Relaxed point defects in CuLi3Ga2Al2Ge8N16 (P1)

Each is one defect in a periodic cell, named by the atoms that it adds and removes. Nearby atoms may have rearranged, and its site needn't be the most stable one. Unless it was free, the lattice is the bulk crystal's, which may come from another functional.

N in place of one Ga atom (Al4Cu2Ga3Ge16Li6N33, charge -1, atomic moments summing to 0.7 μB), loosely relaxed in r2SCAN:
64
Lattice="6.3116 -7.4396 0.0003 -6.3236 0.4203 -7.4243 6.3237 0.4209 -7.4244" pbc="T T T"
Al 1.583 -0.516 -13.646
N 1.715 -2.243 -12.946
Ge 6.235 -5.669 -12.322
N -1.607 0.558 -12.311
N 7.733 -6.741 -12.222
Ge 3.177 -2.457 -11.821
N 3.184 -4.126 -10.985
N -2.14 0.265 -11.043
N 6.23 -4.427 -10.947
N 3.181 -1.094 -10.559
Ge 1.541 -0.161 -10.547
N 0.167 -1.306 -10.339
Ga 7.887 -4.453 -9.944
Ga 1.573 -4.436 -9.91
Ge 4.697 -4.419 -9.886
N 1.707 -6.248 -9.225
N 8.037 -6.24 -9.249
Ge 0.019 -2.069 -8.726
Li 3.123 -2.05 -8.75
Ge 6.354 -2.028 -8.709
N 4.703 -5.696 -8.59
N 4.836 -3.034 -8.611
N -1.472 -3.187 -8.531
N 7.845 -3.132 -8.525
N 1.475 -3.22 -8.423
Ge 9.482 -6.403 -8.095
Cu 6.459 -6.485 -7.985
Cu 0.022 -6.369 -7.998
Ge 3.121 -6.365 -8.008
N 3.146 -0.623 -7.262
N -0.021 -0.925 -7.232
N 6.325 -0.867 -7.236
N -3.176 -0.621 -7.24
Al 4.713 -4.214 -7.103
N 9.48 -5.008 -6.841
Al -1.596 -3.992 -6.848
Ge 7.925 -3.966 -6.844
N 3.018 -5.04 -6.673
Ge 1.51 -4.018 -6.745
N -0.081 -5.041 -6.453
N 6.395 -4.966 -6.535
Ge 4.711 -1.101 -6.339
Ge -1.601 -0.936 -6.253
Al 1.567 -0.934 -6.251
N 4.67 -2.821 -5.695
N -1.677 -2.66 -5.524
N 1.67 -2.648 -5.475
Ge 6.307 -5.963 -4.996
Li 9.42 -5.973 -5.031
N 4.813 -7.073 -4.904
N 7.768 -7.096 -4.867
Li 3.1 -5.99 -4.944
Li 6.324 -2.964 -4.455
Ge 3.257 -2.888 -4.531
Li -0.004 -2.959 -4.403
N 6.275 -4.812 -3.531
N 3.198 -4.443 -3.516
N 3.328 -1.279 -3.45
Ga -1.535 -0.486 -3.165
Ge 1.611 -0.449 -3.202
N 0.118 -1.544 -2.906
Ge 4.739 -4.84 -2.495
N 4.646 -6.571 -1.779
Li 3.249 -2.412 -1.382

N in place of one Ga atom (Al4Cu2Ga3Ge16Li6N33, charge -3, atomic moments summing to 0.7 μB), loosely relaxed in r2SCAN:
64
Lattice="6.3116 -7.4396 0.0003 -6.3236 0.4203 -7.4243 6.3237 0.4209 -7.4244" pbc="T T T"
Al 1.571 -0.526 -13.67
N 1.696 -2.231 -12.938
N 4.875 -6.569 -12.378
Ge 6.432 -5.537 -12.433
N 7.824 -6.735 -12.26
Ge 3.159 -2.43 -11.807
N 4.244 -6.381 -11.183
N 6.335 -4.371 -11.002
N 3.122 -4.068 -11.009
N 3.167 -1.061 -10.554
Ge 1.54 -0.124 -10.564
N 0.146 -1.249 -10.371
Ge 4.705 -4.716 -10.085
Ga 1.58 -4.447 -9.928
Ga 7.921 -4.429 -9.93
N 1.726 -6.257 -9.245
N 8.031 -6.237 -9.232
Li 3.173 -2.075 -8.776
Ge -0.002 -2.048 -8.773
N 4.824 -3.153 -8.704
Ge 6.279 -2.07 -8.728
N 4.737 -5.744 -8.552
N -1.471 -3.191 -8.549
N 1.489 -3.165 -8.498
N 7.805 -3.151 -8.487
Ge 9.48 -6.407 -8.078
Cu 0.058 -6.422 -8.002
Ge 3.133 -6.393 -8.033
Cu 6.492 -6.492 -7.938
N -0.023 -0.945 -7.241
N 6.288 -0.895 -7.215
N -3.176 -0.632 -7.223
N 3.16 -0.616 -7.229
Al 4.706 -4.213 -7.146
N 9.48 -4.986 -6.851
Al -1.585 -3.983 -6.861
Ge 7.907 -3.967 -6.824
Ge 1.558 -3.95 -6.827
N 3.016 -5.036 -6.715
N -0.009 -4.962 -6.568
N 6.383 -4.968 -6.492
Ge -1.6 -0.944 -6.253
Al 1.569 -0.945 -6.251
Ge 4.708 -1.032 -6.206
N 4.598 -2.788 -5.638
N -1.691 -2.663 -5.524
N 1.654 -2.657 -5.513
Li 3.15 -6.011 -5.001
Ge 6.323 -5.998 -4.97
Li 9.362 -5.946 -5.03
N 4.82 -7.089 -4.905
N 7.768 -7.148 -4.853
Li 6.28 -2.955 -4.455
Li 0.002 -2.911 -4.379
Ge 3.168 -2.914 -4.416
N 3.211 -4.604 -3.571
N 6.268 -4.825 -3.524
Ge 1.699 -0.549 -3.182
N 3.02 -1.742 -3.069
Ga -1.538 -0.477 -3.145
N 0.056 -1.506 -2.877
Ge 4.722 -4.86 -2.504
N 4.65 -6.572 -1.747
Li 3.182 -2.463 -1.317

N in place of one Ga atom (Al4Cu2Ga3Ge16Li6N33, charge -5, atomic moments summing to 0.7 μB), loosely relaxed in r2SCAN:
64
Lattice="6.3116 -7.4396 0.0003 -6.3236 0.4203 -7.4243 6.3237 0.4209 -7.4244" pbc="T T T"
Al 1.53 -0.528 -13.626
N 1.645 -2.24 -12.883
N 4.798 -6.591 -12.341
Ge 6.294 -5.48 -12.302
N 7.735 -6.708 -12.228
Ge 3.114 -2.503 -11.806
N 6.148 -4.286 -10.972
N 3.151 -4.147 -10.939
Ga -1.587 -0.064 -10.654
N 3.098 -1.15 -10.509
Ge 1.542 -0.068 -10.52
N -0.005 -1.174 -10.331
Ga 1.577 -4.481 -9.875
Ge 4.732 -4.439 -9.886
N 1.631 -6.289 -9.179
N 4.587 -6.201 -9.216
N 7.823 -6.383 -9.12
Ge -0.004 -2.08 -8.706
Li 3.191 -2.044 -8.668
Li -2.96 -1.884 -8.743
Ge 6.464 -2.294 -8.61
N -1.452 -3.182 -8.546
N 4.802 -3.245 -8.453
N 1.514 -3.13 -8.48
Ge 3.127 -6.418 -8.098
Ge 9.322 -6.323 -8.132
Cu 6.222 -6.357 -7.926
N 6.341 -0.825 -7.288
N -0.021 -0.94 -7.208
N -3.168 -0.596 -7.168
N 3.124 -0.53 -7.232
Ge 7.757 -3.869 -6.993
N 3.055 -5.019 -6.907
Al -1.652 -4.018 -6.891
N 9.374 -4.961 -6.841
Ge 1.535 -3.971 -6.817
Al 4.655 -4.02 -6.571
N -0.033 -4.966 -6.53
N 6.255 -5.024 -6.439
Ge 4.734 -0.832 -6.309
Ge -1.585 -0.992 -6.201
Al 1.586 -0.932 -6.209
N 4.574 -2.459 -5.552
N -1.737 -2.716 -5.524
N 1.658 -2.673 -5.489
Li 3.135 -6.133 -5.137
Li 9.4 -5.961 -5.043
Ge 6.23 -5.971 -4.862
N 7.725 -7.147 -4.79
N -1.482 0.214 -4.818
N 4.016 -4.618 -4.465
Li 6.218 -3.014 -4.423
Li -0.016 -2.962 -4.348
Ge 3.106 -3.014 -4.304
N 6.313 -4.85 -3.395
N 3.127 -1.47 -3.155
Ge 1.522 -0.554 -3.122
Ga -1.589 -0.549 -3.055
N 0.007 -1.618 -2.801
Ge 4.462 -4.788 -2.643
N 2.515 -4.065 -2.579
N 4.505 -6.523 -1.811
N 1.963 -3.511 -1.495
Cu 6.178 -6.776 -0.598

N in place of one Al atom (Al3Cu2Ga4Ge16Li6N33, charge +2), loosely relaxed in r2SCAN:
64
Lattice="6.3116 -7.4396 0.0003 -6.3236 0.4203 -7.4243 6.3237 0.4209 -7.4244" pbc="T T T"
Al 1.596 -0.492 -13.632
N 1.695 -2.24 -12.934
Ge 6.299 -5.578 -12.377
N 4.815 -6.728 -12.34
N 7.792 -6.671 -12.241
Ge 3.181 -2.456 -11.831
N 6.244 -4.359 -10.931
N 3.218 -4.103 -10.946
Ga -1.562 -0.131 -10.615
Ge 1.583 -0.091 -10.582
N 3.137 -1.111 -10.538
N 0.047 -1.165 -10.349
Ga 1.57 -4.454 -9.959
Ge 4.709 -4.483 -9.902
Ga 7.9 -4.45 -9.938
N 1.745 -6.251 -9.218
N 4.689 -6.211 -9.226
N 7.995 -6.24 -9.221
Ge -0.023 -2.052 -8.717
Li 3.074 -2.002 -8.749
N -1.491 -3.173 -8.563
Ge 6.337 -2.088 -8.596
N 7.797 -3.183 -8.48
N 1.473 -3.148 -8.532
N 4.711 -3.252 -8.311
Ge 3.237 -6.363 -8.096
Ge 9.48 -6.362 -8.094
Cu 0.113 -6.354 -7.999
Cu 6.299 -6.324 -8.036
N -0.02 -0.867 -7.261
N 3.126 -0.587 -7.269
N 6.323 -0.863 -7.215
N -3.149 -0.516 -7.19
N 4.389 -3.753 -6.998
N 3.344 -4.737 -6.91
Al -1.58 -3.974 -6.868
Ge 1.53 -3.911 -6.862
N 9.511 -4.998 -6.828
Ge 7.931 -4.005 -6.803
N 6.484 -5.144 -6.583
N 0.019 -4.971 -6.515
Ge 4.699 -0.905 -6.341
Ge -1.574 -0.928 -6.219
Al 1.564 -0.91 -6.233
N 4.487 -2.835 -5.904
N -1.683 -2.655 -5.537
N 1.636 -2.656 -5.513
Li 3.203 -5.991 -5.036
Ge 6.323 -6.007 -4.967
Li 9.463 -6.01 -5.021
N 4.835 -7.103 -4.86
N 1.468 0.27 -4.777
Ge 3.113 -2.974 -4.469
Li 6.328 -2.993 -4.496
Li -0.039 -2.943 -4.393
N 6.273 -4.78 -3.563
N 3.196 -4.579 -3.579
N 3.163 -1.61 -3.191
Ge 1.586 -0.574 -3.132
Ga -1.561 -0.495 -3.124
N 0.016 -1.62 -2.804
Ge 4.74 -4.853 -2.516
N 4.669 -6.564 -1.747
Li 3.162 -2.474 -1.305

N in place of one Al atom (Al3Cu2Ga4Ge16Li6N33, charge -2), loosely relaxed in r2SCAN:
64
Lattice="6.3116 -7.4396 0.0003 -6.3236 0.4203 -7.4243 6.3237 0.4209 -7.4244" pbc="T T T"
Al 1.556 -0.514 -13.688
N 1.699 -2.239 -12.956
N 4.801 -6.525 -12.368
Ge 6.326 -5.526 -12.435
N 7.793 -6.684 -12.29
Ge 3.166 -2.469 -11.847
N 3.167 -4.146 -11.054
N 6.303 -4.335 -11
Ga -1.591 -0.286 -10.801
N 3.129 -1.113 -10.562
Ge 1.595 -0.062 -10.593
N 0.118 -1.132 -10.292
Ge 4.717 -4.532 -10.027
Ga 1.586 -4.458 -9.938
Ga 7.896 -4.444 -9.928
N 4.657 -6.273 -9.378
N 1.679 -6.233 -9.169
N 8.025 -6.232 -9.236
Ge 0.013 -2.035 -8.703
Li 3.102 -2.013 -8.718
N 4.607 -3.263 -8.63
N -1.474 -3.155 -8.581
Ge 6.183 -2.19 -8.628
N 7.738 -3.189 -8.468
N 1.486 -3.128 -8.543
Ge 3.266 -6.394 -8.167
Ge 9.483 -6.368 -8.083
Cu 6.184 -6.342 -8.093
Cu 0.01 -6.434 -7.955
N 4.394 -3.849 -7.234
N -0.007 -0.919 -7.21
N 6.251 -0.949 -7.229
N -3.161 -0.561 -7.21
N 3.134 -0.581 -7.225
N 3.364 -4.813 -7.091
N 9.558 -4.954 -6.883
Al -1.538 -3.958 -6.886
Ge 1.646 -3.959 -6.887
Ge 7.912 -4.036 -6.804
N 0.035 -4.938 -6.571
N 6.671 -5.287 -6.543
Ge -1.588 -0.915 -6.231
Al 1.578 -0.939 -6.197
Ge 4.69 -0.909 -6.197
N -1.679 -2.651 -5.535
N 1.727 -2.68 -5.522
Li 9.412 -5.988 -5.077
Li 3.234 -5.907 -5.141
Ge 6.368 -6.027 -4.961
N 4.83 -7.091 -4.865
N 4.709 -2.2 -4.933
N 1.458 0.19 -4.706
Li 6.365 -2.969 -4.421
Li 0.01 -2.925 -4.427
Ge 3.147 -2.864 -4.339
N 3.191 -4.563 -3.567
N 6.287 -4.807 -3.543
Ga -1.578 -0.505 -3.138
Ge 1.519 -0.581 -3.022
N 3.019 -1.609 -2.935
N -0.043 -1.638 -2.803
Ge 4.736 -4.855 -2.526
N 4.65 -6.574 -1.772
Li 3.116 -2.502 -1.216

N in place of one Al atom (Al3Cu2Ga4Ge16Li6N33, charge -4), loosely relaxed in r2SCAN:
64
Lattice="6.3116 -7.4396 0.0003 -6.3236 0.4203 -7.4243 6.3237 0.4209 -7.4244" pbc="T T T"
Al 1.583 -0.494 -13.697
N 1.71 -2.217 -12.948
N 4.782 -6.477 -12.386
Ge 6.322 -5.512 -12.418
N 7.756 -6.71 -12.266
Ge 3.169 -2.45 -11.826
N 3.165 -4.131 -11.059
N 6.314 -4.336 -10.99
Ga -1.656 -0.314 -10.848
N 3.117 -1.082 -10.556
Ge 1.569 -0.052 -10.575
N 0.089 -1.115 -10.277
Ga 1.58 -4.475 -9.985
Ge 4.726 -4.419 -9.959
Ga 7.896 -4.408 -9.903
N 4.608 -6.193 -9.349
N 1.663 -6.23 -9.214
N 7.995 -6.225 -9.216
N 4.72 -3.055 -8.794
Ge 6.237 -2.118 -8.692
Ge 0.012 -2.025 -8.703
Li 3.143 -2.034 -8.716
N -1.455 -3.154 -8.556
N 1.488 -3.138 -8.584
N 7.781 -3.137 -8.469
Ge 3.199 -6.384 -8.143
Ge 9.467 -6.363 -8.09
Cu 6.121 -6.305 -8.086
Cu 0.016 -6.394 -8.007
N 6.312 -0.879 -7.269
N -3.141 -0.617 -7.262
N 0.003 -0.904 -7.215
N 3.148 -0.572 -7.23
N 9.537 -4.943 -6.892
Ge 1.509 -3.964 -6.925
Al -1.577 -3.948 -6.871
N 2.882 -5.161 -6.763
Ge 7.912 -3.989 -6.822
N 6.67 -5.224 -6.587
N -0.046 -4.942 -6.573
Ge -1.591 -0.924 -6.25
Al 1.593 -0.934 -6.185
Ge 4.747 -0.845 -6.238
N 3.985 -4.434 -6.117
N 1.704 -2.696 -5.588
N -1.675 -2.65 -5.519
Li 9.399 -5.957 -5.082
Ge 6.278 -5.965 -5.024
Li 3.231 -5.944 -5.007
N 4.81 -2.127 -4.983
N 4.824 -7.13 -4.87
N 7.749 -7.163 -4.773
Ge 3.367 -3.235 -4.815
Li 0.057 -2.912 -4.405
Li 6.391 -2.937 -4.41
N 6.255 -4.787 -3.557
N 3.175 -4.573 -3.45
N 3.041 -1.64 -3.063
Ge 1.605 -0.574 -3.122
Ga -1.545 -0.52 -3.137
N 0.033 -1.561 -2.864
Ge 4.72 -4.854 -2.504
N 4.641 -6.585 -1.768
Li 3.136 -2.498 -1.347

N in place of one Al atom (Al3Cu2Ga4Ge16Li6N33, charge -6), loosely relaxed in r2SCAN:
64
Lattice="6.3116 -7.4396 0.0003 -6.3236 0.4203 -7.4243 6.3237 0.4209 -7.4244" pbc="T T T"
Al 1.625 -0.406 -13.72
N 1.736 -2.165 -12.993
N 4.755 -6.505 -12.455
Ge 6.261 -5.494 -12.341
N 7.707 -6.716 -12.22
Ge 3.172 -2.45 -11.832
N 3.142 -4.111 -11.073
N 6.218 -4.324 -10.912
Ga -1.576 -0.403 -10.924
N 3.145 -1.07 -10.571
Ge 1.561 -0.097 -10.564
N 0.19 -1.294 -10.327
Ga 1.61 -4.498 -9.957
Ga 7.829 -4.428 -9.898
Ge 4.563 -4.521 -9.674
N 4.791 -6.514 -9.533
N 1.703 -6.285 -9.257
N 7.984 -6.26 -9.205
N 4.757 -2.913 -8.779
Ge 0.039 -2.061 -8.694
Li 3.125 -2.034 -8.712
Ge 6.29 -2.049 -8.723
N -1.461 -3.155 -8.548
N 1.498 -3.187 -8.523
N 7.805 -3.114 -8.488
Ge 3.358 -6.128 -8.218
Ge 9.465 -6.373 -8.099
Cu 6.104 -6.276 -8.093
Cu 0.092 -6.324 -8.03
N 6.363 -0.817 -7.294
N 3.144 -0.585 -7.253
N -3.128 -0.516 -7.301
N 0.006 -0.9 -7.234
N 9.509 -4.944 -6.908
Al -1.607 -3.939 -6.862
Ge 1.48 -3.991 -6.842
Ge 7.903 -3.95 -6.839
N 6.595 -5.137 -6.599
N 2.768 -5.224 -6.506
N -0.106 -4.946 -6.534
Ge -1.62 -0.892 -6.296
Ge 4.776 -0.861 -6.296
Al 1.585 -0.929 -6.207
N 3.896 -4.437 -6.017
N 1.659 -2.658 -5.564
N -1.683 -2.622 -5.544
Li 9.409 -5.938 -5.073
N 4.858 -2.162 -5.059
Ge 6.25 -5.94 -5.038
N 4.832 -7.138 -4.875
Li 3.184 -5.998 -4.867
N 7.758 -7.121 -4.833
Ge 3.325 -3.167 -4.735
Li 6.423 -3 -4.468
Li 0.01 -2.935 -4.388
N 6.25 -4.809 -3.539
N 3.146 -4.591 -3.393
N 3.049 -1.721 -3.203
Ge 1.65 -0.563 -3.184
Ga -1.517 -0.527 -3.14
N 0.08 -1.541 -2.92
Ge 4.709 -4.86 -2.493
N 4.652 -6.595 -1.758
Li 3.154 -2.428 -1.375

N in place of one Al atom (Al3Cu2Ga4Ge16Li6N33, charge +1, atomic moments summing to 0.9 μB), loosely relaxed in r2SCAN:
64
Lattice="6.3116 -7.4396 0.0003 -6.3236 0.4203 -7.4243 6.3237 0.4209 -7.4244" pbc="T T T"
Al 1.581 -0.489 -13.645
N 1.7 -2.237 -12.941
Ge 6.292 -5.573 -12.392
N 4.813 -6.725 -12.34
N 7.79 -6.666 -12.25
Ge 3.177 -2.458 -11.831
N 3.21 -4.111 -10.959
N 6.237 -4.361 -10.937
Ga -1.573 -0.107 -10.606
Ge 1.581 -0.084 -10.592
N 3.132 -1.109 -10.544
N 0.037 -1.146 -10.353
Ga 1.569 -4.452 -9.949
Ge 4.704 -4.445 -9.886
Ga 7.897 -4.439 -9.948
N 1.733 -6.249 -9.202
N 4.68 -6.183 -9.203
N 7.996 -6.233 -9.232
Ge -0.029 -2.042 -8.728
Li 3.068 -1.995 -8.738
N -1.494 -3.168 -8.57
Ge 6.292 -2.119 -8.589
N 7.79 -3.183 -8.477
N 1.458 -3.129 -8.541
N 4.647 -3.186 -8.361
Ge 9.483 -6.359 -8.1
Ge 3.218 -6.337 -8.071
Cu 0.066 -6.379 -7.991
Cu 6.305 -6.326 -8.032
N -0.026 -0.868 -7.259
N 3.117 -0.572 -7.261
N 6.302 -0.879 -7.214
N -3.154 -0.518 -7.193
N 4.456 -3.845 -6.988
N 3.276 -4.74 -6.909
Al -1.554 -3.972 -6.874
Ge 1.546 -3.902 -6.871
N 9.549 -4.993 -6.836
Ge 7.972 -4.004 -6.807
N 6.643 -5.242 -6.561
N 0.03 -4.968 -6.528
Ge 4.681 -0.942 -6.322
Ge -1.583 -0.925 -6.222
Al 1.562 -0.911 -6.222
N 4.537 -2.835 -5.853
N -1.682 -2.652 -5.536
N 1.637 -2.649 -5.514
Li 3.205 -5.968 -5.053
Li 9.464 -6.015 -5.029
N 4.839 -7.098 -4.864
Ge 6.351 -6.027 -4.944
N 1.478 0.245 -4.744
Li 6.3 -3.002 -4.538
Ge 3.139 -2.95 -4.493
Li -0.03 -2.941 -4.397
N 6.274 -4.782 -3.561
N 3.192 -4.558 -3.586
N 3.17 -1.611 -3.169
Ge 1.59 -0.59 -3.099
Ga -1.558 -0.503 -3.127
N 0.014 -1.631 -2.797
Ge 4.731 -4.851 -2.525
N 4.654 -6.564 -1.769
Li 3.153 -2.48 -1.306

N in place of one Al atom (Al3Cu2Ga4Ge16Li6N33, charge -1, atomic moments summing to 0.7 μB), loosely relaxed in r2SCAN:
64
Lattice="6.3116 -7.4396 0.0003 -6.3236 0.4203 -7.4243 6.3237 0.4209 -7.4244" pbc="T T T"
Al 1.569 -0.511 -13.671
N 1.721 -2.235 -12.95
N 4.813 -6.521 -12.358
Ge 6.348 -5.535 -12.416
N 7.806 -6.689 -12.269
Ge 3.184 -2.471 -11.843
N 6.297 -4.34 -10.978
N 3.176 -4.145 -11.028
Ga -1.577 -0.306 -10.805
Ge 1.603 -0.08 -10.579
N 3.145 -1.125 -10.545
N 0.124 -1.15 -10.297
Ge 4.715 -4.605 -10.048
Ga 1.574 -4.46 -9.946
Ga 7.908 -4.453 -9.921
N 4.689 -6.314 -9.352
N 1.673 -6.238 -9.19
N 8.026 -6.24 -9.224
Ge 0.004 -2.042 -8.709
Li 3.122 -2.029 -8.722
N 4.704 -3.371 -8.602
N -1.476 -3.167 -8.571
Ge 6.243 -2.165 -8.621
N 7.768 -3.187 -8.471
N 1.489 -3.13 -8.545
Ge 3.254 -6.422 -8.21
Ge 9.488 -6.382 -8.08
Cu 0.013 -6.432 -7.958
Cu 6.297 -6.382 -8.014
N 4.163 -3.671 -7.327
N 3.299 -4.805 -7.152
N -0.003 -0.914 -7.221
N 6.264 -0.943 -7.219
N 3.15 -0.601 -7.233
N -3.154 -0.536 -7.2
N 9.529 -4.977 -6.861
Al -1.545 -3.981 -6.881
Ge 1.615 -3.92 -6.886
Ge 7.897 -4.03 -6.798
N 0.076 -4.947 -6.561
N 6.463 -5.098 -6.54
Ge -1.578 -0.921 -6.228
Al 1.585 -0.937 -6.211
Ge 4.697 -0.899 -6.191
N -1.667 -2.661 -5.54
N 1.724 -2.681 -5.517
Li 9.425 -5.989 -5.059
Li 3.229 -5.94 -5.108
Ge 6.341 -5.997 -4.988
N 4.713 -2.22 -4.956
N 4.832 -7.096 -4.866
N 1.452 0.228 -4.751
Li 6.372 -2.982 -4.434
Li 0.006 -2.932 -4.417
Ge 3.152 -2.866 -4.334
N 3.191 -4.566 -3.569
N 6.282 -4.81 -3.54
Ge 1.512 -0.564 -3.064
Ga -1.574 -0.497 -3.135
N 3.011 -1.593 -2.956
N -0.04 -1.638 -2.808
Ge 4.736 -4.857 -2.525
N 4.653 -6.572 -1.763
Li 3.125 -2.489 -1.22

N in place of one Al atom (Al3Cu2Ga4Ge16Li6N33, charge -3, atomic moments summing to 0.7 μB), loosely relaxed in r2SCAN:
64
Lattice="6.3116 -7.4396 0.0003 -6.3236 0.4203 -7.4243 6.3237 0.4209 -7.4244" pbc="T T T"
Al 1.577 -0.504 -13.703
N 1.715 -2.219 -12.952
N 4.789 -6.491 -12.396
Ge 6.318 -5.509 -12.415
N 7.761 -6.7 -12.281
Ge 3.171 -2.451 -11.832
N 6.313 -4.329 -10.99
N 3.178 -4.124 -11.048
Ga -1.627 -0.292 -10.861
N 3.125 -1.081 -10.562
Ge 1.575 -0.056 -10.586
N 0.089 -1.119 -10.302
Ga 1.587 -4.477 -9.991
Ge 4.733 -4.419 -9.954
Ga 7.892 -4.411 -9.899
N 4.624 -6.215 -9.374
N 1.701 -6.237 -9.209
N 7.994 -6.227 -9.225
N 4.731 -3.097 -8.725
Ge 6.24 -2.126 -8.684
Ge 0.005 -2.021 -8.72
Li 3.148 -2.04 -8.731
N -1.46 -3.152 -8.559
N 1.479 -3.137 -8.591
N 7.791 -3.136 -8.471
Ge 3.242 -6.409 -8.153
Ge 9.468 -6.365 -8.099
Cu 6.152 -6.318 -8.079
Cu 0.038 -6.393 -8.011
N 6.311 -0.877 -7.275
N -3.137 -0.609 -7.252
N 0.004 -0.898 -7.231
N 3.148 -0.576 -7.248
N 9.521 -4.955 -6.889
Al -1.589 -3.954 -6.875
Ge 1.483 -3.921 -6.922
N 2.959 -5.046 -6.836
Ge 7.898 -3.994 -6.822
N 6.561 -5.146 -6.583
N -0.037 -4.943 -6.576
Ge 4.742 -0.848 -6.259
Ge -1.58 -0.931 -6.245
Al 1.594 -0.914 -6.21
N 3.889 -4.547 -5.966
N 1.697 -2.67 -5.583
N -1.671 -2.654 -5.526
Li 9.416 -5.95 -5.076
Ge 6.289 -5.971 -5.025
N 4.798 -2.17 -5.049
N 4.837 -7.137 -4.868
Li 3.181 -6.044 -4.922
N 7.765 -7.153 -4.787
Ge 3.285 -3.098 -4.655
Li 6.388 -2.953 -4.432
Li 0.039 -2.907 -4.409
N 6.263 -4.797 -3.557
N 3.183 -4.571 -3.456
N 3.048 -1.659 -3.124
Ge 1.597 -0.568 -3.132
Ga -1.539 -0.518 -3.131
N 0.039 -1.568 -2.859
Ge 4.734 -4.856 -2.501
N 4.648 -6.581 -1.765
Li 3.139 -2.495 -1.348

N in place of one Ge atom (Al4Cu2Ga4Ge15Li6N33, charge +1), loosely relaxed in r2SCAN:
64
Lattice="6.3116 -7.4396 0.0003 -6.3236 0.4203 -7.4243 6.3237 0.4209 -7.4244" pbc="T T T"
Al 1.561 -0.509 -13.644
N 1.674 -2.242 -12.936
Ge 6.298 -5.578 -12.413
N 4.818 -6.717 -12.253
N 7.758 -6.73 -12.222
Ge 3.152 -2.461 -11.836
N 6.278 -4.375 -10.976
N 3.173 -4.109 -10.959
N 3.118 -1.123 -10.53
Ga -1.583 -0.134 -10.535
Ge 1.563 -0.099 -10.548
N 0.066 -1.21 -10.219
Ge 4.733 -4.437 -9.953
Ga 1.592 -4.479 -9.889
Ga 7.897 -4.456 -9.94
N 1.612 -6.29 -9.248
N 7.973 -6.243 -9.194
N 4.558 -6.146 -9.176
Ge 6.334 -2.062 -8.714
Li 3.235 -2.024 -8.734
N 4.854 -3.179 -8.576
Ge 0.012 -2.113 -8.588
N -1.469 -3.203 -8.541
N 7.827 -3.15 -8.511
N 1.601 -3.258 -8.253
Ge 9.47 -6.375 -8.088
Ge 3.045 -6.325 -8.084
Cu 6.261 -6.38 -7.998
Cu 0.039 -6.3 -7.991
N 6.313 -0.873 -7.261
N 3.191 -0.594 -7.255
N -0.026 -0.877 -7.213
N -3.186 -0.509 -7.202
N 1.911 -3.754 -6.96
N 2.954 -4.729 -6.899
Al 4.766 -3.938 -6.887
N 9.442 -4.998 -6.828
Al -1.591 -4.016 -6.841
Ge 7.894 -3.97 -6.836
N -0.099 -5.074 -6.56
N 6.305 -4.972 -6.524
Al 1.604 -0.935 -6.316
Ge -1.616 -0.903 -6.226
Ge 4.746 -0.916 -6.236
N 1.834 -2.836 -5.884
N 4.685 -2.654 -5.543
N -1.709 -2.641 -5.546
Li 3.068 -5.983 -5.038
Ge 6.321 -5.995 -4.965
Li 9.467 -6.013 -5.023
N 4.792 -7.048 -4.884
N 1.454 0.252 -4.862
Li 0.004 -3.025 -4.549
Ge 3.203 -2.965 -4.494
Li 6.342 -2.945 -4.396
N 3.201 -4.568 -3.58
N 6.308 -4.788 -3.517
N 3.085 -1.603 -3.207
Ge 1.552 -0.557 -3.19
Ga -1.585 -0.498 -3.159
N 0.023 -1.601 -2.931
Ge 4.738 -4.86 -2.517
N 4.63 -6.575 -1.781
Li 3.163 -2.468 -1.315

N in place of one Ge atom (Al4Cu2Ga4Ge15Li6N33, charge -1), loosely relaxed in r2SCAN:
64
Lattice="6.3116 -7.4396 0.0003 -6.3236 0.4203 -7.4243 6.3237 0.4209 -7.4244" pbc="T T T"
Al 1.579 -0.508 -13.679
N 1.679 -2.231 -12.922
Ge 6.303 -5.555 -12.46
N 4.823 -6.707 -12.315
N 7.764 -6.726 -12.254
Ge 3.146 -2.471 -11.803
N 6.275 -4.365 -10.999
N 3.139 -4.104 -10.902
Ga -1.597 -0.146 -10.622
Ge 1.561 -0.092 -10.579
N 3.115 -1.123 -10.507
N 0.049 -1.189 -10.289
Ga 7.89 -4.455 -9.96
Ge 4.736 -4.478 -9.949
Ga 1.561 -4.474 -9.746
N 4.643 -6.217 -9.273
N 1.707 -6.296 -9.174
N 8.001 -6.238 -9.229
Li 3.18 -2.072 -8.686
Ge 6.332 -2.085 -8.719
N -1.497 -3.166 -8.555
N 4.861 -3.202 -8.581
Ge -0.043 -2.021 -8.631
N 7.828 -3.165 -8.518
N 1.459 -3.134 -8.207
Ge 9.484 -6.355 -8.1
Ge 3.223 -6.384 -8.019
Cu 0.063 -6.349 -7.958
Cu 6.335 -6.344 -8.021
N 6.308 -0.908 -7.266
N -3.172 -0.666 -7.262
N 3.167 -0.567 -7.266
N -0.079 -0.819 -7.222
Al 4.787 -4.036 -6.893
N 1.577 -3.628 -6.891
N 9.461 -4.984 -6.833
Al -1.6 -3.982 -6.85
Ge 7.924 -3.957 -6.829
N 3.45 -5.179 -6.747
N -0.16 -5.039 -6.57
N 6.393 -4.967 -6.513
Ge 4.729 -0.932 -6.267
Al 1.557 -0.835 -6.317
Ge -1.645 -0.914 -6.21
N 1.662 -2.67 -5.864
N 4.635 -2.67 -5.587
N -1.711 -2.654 -5.51
Li 3.131 -5.996 -5.053
Ge 6.313 -5.975 -4.95
Li 9.47 -5.982 -5.01
N 4.828 -7.096 -4.839
N 7.777 -7.129 -4.832
Ge 3.113 -2.977 -4.584
Li -0.003 -2.98 -4.518
Li 6.316 -2.959 -4.423
N 3.179 -4.551 -3.593
N 6.309 -4.784 -3.485
N 3.076 -1.614 -3.262
Ge 1.582 -0.515 -3.156
Ga -1.57 -0.506 -3.127
N 0.048 -1.586 -2.911
Ge 4.718 -4.835 -2.524
N 4.633 -6.553 -1.789
Li 3.149 -2.474 -1.363
